Relaxed structures from a DFT study of these cases:
- Ti in place of one Si atom in the top plane of the Si-terminated tetragonal WSi2(112) surface
- Ti in place of one Si atom 0.5 Å below the Si-terminated tetragonal WSi2(112) surface
- Ti in place of one Si atom 2.5 Å below the Si-terminated tetragonal WSi2(112) surface
- Ti in place of one Si atom 4.4 Å below the Si-terminated tetragonal WSi2(112) surface

They can include metastable forms, forms that only their symmetry keeps from distorting, and reference structures, such as a clean host or a free molecule. Many lattices were held, and may come from another functional. Learned potentials proposed many of the starting structures, and made any amorphous part.

A slab (47 Si, 1 Ti and 20 W atoms), relaxed in rev-vdW-DF2 with the first 20 atoms held:
68
Lattice="9.1245 0 0 -4.5622 9.0855 0 0 0 24" pbc="T T F"
Si 2.281 3.577 5.5
Si 6.843 3.577 5.5
Si -2.281 8.12 5.5
Si 2.281 8.12 5.5
Si 0 2.423 6.17
Si 4.562 2.423 6.17
Si 0 6.966 6.17
Si 4.562 6.966 6.17
W 2.281 1.302 6.821
W 6.843 1.302 6.821
W -2.281 5.844 6.821
W 2.281 5.844 6.821
Si 0 0.18 7.473
Si 4.562 0.18 7.473
Si 0 4.723 7.473
Si 4.562 4.723 7.473
Si 2.281 3.569 8.143
Si 6.843 3.569 8.143
Si -2.281 8.111 8.143
Si 2.281 8.111 8.143
W -0.001 2.438 8.816
W 4.564 2.438 8.816
W 0 6.98 8.813
W 4.562 6.981 8.814
Si 2.281 1.302 9.421
Si 6.843 1.298 9.415
Si -2.282 5.844 9.414
Si 2.28 5.844 9.42
Si 0.002 0.155 10.112
Si 4.563 0.155 10.112
Si 0.003 4.697 10.112
Si 4.562 4.696 10.112
W 2.282 3.571 10.76
W 6.844 3.567 10.768
W -2.28 8.111 10.761
W 2.281 8.107 10.763
Si 0.002 2.448 11.465
Si 4.562 2.448 11.466
Si 0 6.988 11.46
Si 4.564 6.986 11.46
Si 2.283 1.3 12.103
Si 6.844 1.296 12.082
Si -2.279 5.835 12.078
Si 2.283 5.828 12.102
W 0.011 0.163 12.733
W 4.55 0.164 12.733
W 0.013 4.702 12.748
W 4.557 4.702 12.75
Si 2.288 8.085 13.342
Si 2.284 3.538 13.35
Si 6.845 3.558 13.351
Si -2.278 8.106 13.355
Si -0.008 6.987 14.202
Si 4.555 6.987 14.205
Si -0.015 2.49 14.308
Si 4.585 2.491 14.312
W 6.848 1.225 14.613
W -2.276 5.816 14.62
W 2.286 1.276 14.666
W 2.287 5.77 14.679
Si -0.037 0.174 15.344
Si 4.537 0.18 15.344
Si -0.042 4.756 15.43
Si 4.602 4.755 15.433
Si 2.085 8.013 15.843
Si 2.266 3.481 15.854
Si -2.477 8.019 15.867
Ti 6.835 3.422 15.964

A slab (47 Si, 1 Ti and 20 W atoms), relaxed in rev-vdW-DF2 with the first 20 atoms held:
68
Lattice="9.1245 0 0 -4.5622 9.0855 0 0 0 24" pbc="T T F"
Si 2.281 3.577 5.5
Si 6.843 3.577 5.5
Si -2.281 8.12 5.5
Si 2.281 8.12 5.5
Si 0 2.423 6.17
Si 4.562 2.423 6.17
Si 0 6.966 6.17
Si 4.562 6.966 6.17
W 2.281 1.302 6.821
W 6.843 1.302 6.821
W -2.281 5.844 6.821
W 2.281 5.844 6.821
Si 0 0.18 7.473
Si 4.562 0.18 7.473
Si 0 4.723 7.473
Si 4.562 4.723 7.473
Si 2.281 3.569 8.143
Si 6.843 3.569 8.143
Si -2.281 8.111 8.143
Si 2.281 8.111 8.143
W 0 2.439 8.82
W 4.562 2.437 8.819
W 0.001 6.98 8.821
W 4.562 6.981 8.806
Si 2.279 1.304 9.423
Si 6.844 1.304 9.423
Si -2.281 5.845 9.417
Si 2.28 5.845 9.417
Si 4.563 0.148 10.105
Si 0.001 0.158 10.108
Si 0.001 4.696 10.114
Si 4.564 4.696 10.106
W 2.292 3.573 10.774
W 6.835 3.573 10.773
W -2.28 8.115 10.775
W 2.281 8.115 10.776
Si 4.562 6.988 11.409
Si 4.563 2.426 11.452
Si 0 2.452 11.472
Si 0 6.987 11.455
Si 2.279 1.302 12.098
Si 6.847 1.304 12.093
Si -2.268 5.842 12.099
Si 2.272 5.842 12.099
W 0.001 0.159 12.715
W 0.003 4.701 12.739
W 4.564 4.7 12.721
W 4.566 0.145 12.757
Si 2.258 3.56 13.376
Si 6.868 3.56 13.373
Si -2.292 8.12 13.4
Si 2.293 8.119 13.402
Si 4.57 6.844 13.975
Si 4.557 2.465 14.234
Si 0.005 6.989 14.174
Si 0 2.416 14.394
W 2.302 1.279 14.662
W 6.819 1.286 14.658
W -2.276 5.841 14.687
W 2.288 5.845 14.687
Si 4.556 4.704 15.349
Si 4.56 0.202 15.371
Si 0.001 4.726 15.356
Ti 4.516 8.919 15.354
Si 2.29 3.505 15.926
Si 6.757 3.503 15.92
Si -2.102 8.096 15.959
Si 2.054 8.093 15.985

A slab (47 Si, 1 Ti and 20 W atoms), relaxed in rev-vdW-DF2 with the first 20 atoms held:
68
Lattice="9.1245 0 0 -4.5622 9.0855 0 0 0 24" pbc="T T F"
Si 2.281 3.577 5.5
Si 6.843 3.577 5.5
Si -2.281 8.12 5.5
Si 2.281 8.12 5.5
Si 0 2.423 6.17
Si 4.562 2.423 6.17
Si 0 6.966 6.17
Si 4.562 6.966 6.17
W 2.281 1.302 6.821
W 6.843 1.302 6.821
W -2.281 5.844 6.821
W 2.281 5.844 6.821
Si 0 0.18 7.473
Si 4.562 0.18 7.473
Si 0 4.723 7.473
Si 4.562 4.723 7.473
Si 2.281 3.569 8.143
Si 6.843 3.569 8.143
Si -2.281 8.111 8.143
Si 2.281 8.111 8.143
W -0.001 2.438 8.81
W 4.563 2.437 8.815
W 0 6.981 8.823
W 4.562 6.983 8.812
Si 2.282 1.299 9.415
Si 6.842 1.297 9.415
Si -2.282 5.843 9.419
Si 2.28 5.843 9.421
Si 0.001 0.159 10.129
Si 4.564 0.153 10.11
Si 0.002 4.702 10.108
Si 4.563 4.697 10.114
W 2.287 3.572 10.763
W 6.838 3.572 10.762
W -2.29 8.112 10.77
W 2.291 8.111 10.775
Si 0.003 2.441 11.419
Si 4.562 6.986 11.431
Si 4.561 2.432 11.458
Si 0.001 6.997 11.49
Si 2.275 1.296 12.078
Si 6.849 1.295 12.077
Si -2.26 5.84 12.112
Si 2.264 5.834 12.122
W 4.567 0.166 12.722
W 0.001 4.68 12.729
W 4.564 4.702 12.736
W 0.001 0.158 12.763
Si 2.316 3.551 13.377
Si 6.823 3.553 13.354
Si -2.196 8.107 13.37
Si 2.19 8.1 13.375
Si -0.007 2.429 13.983
Si 4.57 6.911 14.025
Si 4.553 2.468 14.292
Si 0.006 7.076 14.473
W 2.303 1.272 14.643
W 6.849 1.283 14.646
W -2.302 5.823 14.679
W 2.3 5.808 14.694
Si -0.049 4.779 15.345
Si 4.577 0.231 15.411
Si 4.531 4.715 15.379
Si -3.011 8.084 15.718
Si 3.059 8.1 15.687
Si 1.934 3.464 15.92
Si 6.672 3.492 15.862
Ti 0.053 1.142 16.101

A slab (47 Si, 1 Ti and 20 W atoms), relaxed in rev-vdW-DF2 with the first 20 atoms held:
68
Lattice="9.1245 0 0 -4.5622 9.0855 0 0 0 24" pbc="T T F"
Si 2.281 3.577 5.5
Si 6.843 3.577 5.5
Si -2.281 8.12 5.5
Si 2.281 8.12 5.5
Si 0 2.423 6.17
Si 4.562 2.423 6.17
Si 0 6.966 6.17
Si 4.562 6.966 6.17
W 2.281 1.302 6.821
W 6.843 1.302 6.821
W -2.281 5.844 6.821
W 2.281 5.844 6.821
Si 0 0.18 7.473
Si 4.562 0.18 7.473
Si 0 4.723 7.473
Si 4.562 4.723 7.473
Si 2.281 3.569 8.143
Si 6.843 3.569 8.143
Si -2.281 8.111 8.143
Si 2.281 8.111 8.143
W 0.002 2.437 8.819
W 4.56 2.437 8.819
W 0.001 6.984 8.81
W 4.562 6.984 8.812
Si 2.28 1.301 9.427
Si 6.843 1.295 9.418
Si -2.281 5.846 9.419
Si 2.281 5.841 9.416
Si 0.003 0.158 10.112
Si 4.561 0.157 10.11
Si 0.007 4.704 10.103
Si 4.561 4.702 10.108
W 6.847 3.569 10.726
W 2.281 3.566 10.767
W -2.283 8.101 10.763
W 2.283 8.116 10.767
Si -0.023 2.454 11.492
Si 4.593 2.452 11.495
Si -0.003 6.992 11.461
Si 4.567 6.988 11.463
Si 6.841 1.244 12.101
Si 2.286 1.294 12.1
Si -2.279 5.812 12.109
Si 2.284 5.833 12.103
W 0.016 0.144 12.744
W 4.548 0.141 12.738
W 0.032 4.733 12.713
W 4.543 4.721 12.725
Si 2.296 3.545 13.362
Ti 6.873 3.501 13.413
Si -2.282 8.085 13.36
Si 2.281 8.077 13.36
Si -0.001 6.99 14.248
Si 4.548 6.988 14.234
Si -0.004 2.412 14.285
Si 4.553 2.457 14.303
W 6.839 1.202 14.709
W 2.287 1.269 14.657
W -2.284 5.834 14.686
W 2.287 5.789 14.674
Si -0.007 0.151 15.377
Si 4.52 0.16 15.358
Si -0.112 4.71 15.354
Si 4.539 4.736 15.382
Si 1.939 3.476 15.871
Si -2.408 8.013 15.9
Si 2.143 8.002 15.874
Si 6.487 3.458 16.028

A slab (47 Si, 1 Ti and 20 W atoms), relaxed in rev-vdW-DF2 with the first 20 atoms held:
68
Lattice="9.1245 0 0 -4.5622 9.0855 0 0 0 24" pbc="T T F"
Si 2.281 3.577 5.5
Si 6.843 3.577 5.5
Si -2.281 8.12 5.5
Si 2.281 8.12 5.5
Si 0 2.423 6.17
Si 4.562 2.423 6.17
Si 0 6.966 6.17
Si 4.562 6.966 6.17
W 2.281 1.302 6.821
W 6.843 1.302 6.821
W -2.281 5.844 6.821
W 2.281 5.844 6.821
Si 0 0.18 7.473
Si 4.562 0.18 7.473
Si 0 4.723 7.473
Si 4.562 4.723 7.473
Si 2.281 3.569 8.143
Si 6.843 3.569 8.143
Si -2.281 8.111 8.143
Si 2.281 8.111 8.143
W 0 2.432 8.81
W 4.562 2.439 8.803
W -0.001 6.986 8.806
W 4.563 6.967 8.814
Si 2.305 1.306 9.425
Si 6.82 1.306 9.425
Si -2.286 5.838 9.413
Si 2.285 5.839 9.413
Si 0.002 0.157 10.091
Si 0 4.692 10.102
Si 4.562 4.656 10.134
Si 4.565 0.212 10.156
W -2.286 8.099 10.75
W 2.287 8.099 10.75
W 2.262 3.582 10.755
W 6.862 3.581 10.756
Si 0.002 6.963 11.42
Si 4.564 7.006 11.434
Si 0 2.434 11.456
Ti 4.564 2.511 11.826
Si 2.266 1.256 12.08
Si 6.86 1.253 12.079
Si -2.262 5.85 12.092
Si 2.265 5.851 12.094
W 4.564 0.065 12.745
W 0.001 0.166 12.737
W 0.001 4.691 12.73
W 4.564 4.848 12.786
Si 2.327 3.542 13.333
Si 6.8 3.541 13.338
Si -2.281 8.082 13.345
Si 2.289 8.083 13.348
Si -0.004 2.468 14.222
Si -0.009 6.969 14.235
Si 4.551 7.03 14.252
Si 4.561 2.483 14.564
W 2.282 1.262 14.658
W 6.845 1.261 14.658
W -2.285 5.785 14.665
W 2.292 5.79 14.668
Si -0.013 4.714 15.343
Si 4.527 0.128 15.368
Si -0.023 0.205 15.37
Si 4.555 4.748 15.414
Si -2.485 8.001 15.849
Si 2.136 3.466 15.869
Si 6.838 3.47 15.888
Si 2.131 8.011 15.853
